Relaxed structures: I4/mmm Cs2HgO2(001) on Fm-3m SrSe(100)

1 cell of Cs2HgO2(001) on 1 of SrSe(100), with [100] along [011]; the film is strained by +1.4% and +1.4% in the plane and −0.9% along its normal. The learned potential PET-MAD placed the film on the substrate, for up to three pairs of terminations. DFT then relaxed up to 6 Å on each side of the interface, with the rest of the substrate held and the rest of the film rigid, and the same atoms of each slab alone.

The interface (6 Cs, 3 Hg, 6 O, 6 Se and 6 Sr atoms), relaxed in r2SCAN+rVV10:
27
Lattice="4.4203 0 0 0 4.4203 0 0 0 50.4" pbc="T T F"
Se 0.001 0.004 6.52
Sr 2.212 2.214 6.602
Sr 0.005 0.005 9.639
Se 2.211 2.214 9.664
Se 0 0 12.775
Sr 2.21 2.21 12.775
Sr 0 0 15.901
Se 2.21 2.21 15.901
Sr 2.207 2.209 18.995
Se 4.417 4.419 19.053
Se 2.202 2.208 22.046
Sr 4.412 4.417 22.26
O 4.408 4.416 24.938
Cs 2.191 2.202 25.218
Hg 4.397 4.41 26.916
O 4.384 4.403 28.883
Cs 2.177 2.194 29.292
Cs 4.387 4.404 31.781
O 2.177 2.193 32.167
Hg 2.177 2.193 34.149
O 2.177 2.193 36.131
Cs 4.387 4.404 36.516
Cs 2.177 2.194 39.006
O 4.387 4.404 39.391
Hg 4.391 4.409 41.358
O 4.395 4.414 43.322
Cs 2.181 2.2 43.837

The strained slab of I4/mmm Cs2HgO2(001) alone (6 Cs, 3 Hg and 6 O atoms), relaxed in r2SCAN+rVV10:
15
Lattice="4.4203 0 0 0 4.4203 0 0 0 33.6" pbc="T T F"
Cs 2.17 2.207 7.19
O 4.387 0.01 7.628
Hg 4.377 4.409 9.593
O 4.367 4.391 11.559
Cs 2.163 2.183 11.951
Cs 4.373 4.393 14.44
O 2.162 2.183 14.825
Hg 2.163 2.183 16.807
O 2.163 2.183 18.789
Cs 4.373 4.393 19.175
Cs 2.163 2.183 21.664
O 4.372 4.393 22.049
Hg 4.376 4.398 24.017
O 4.381 4.404 25.981
Cs 2.167 2.19 26.495
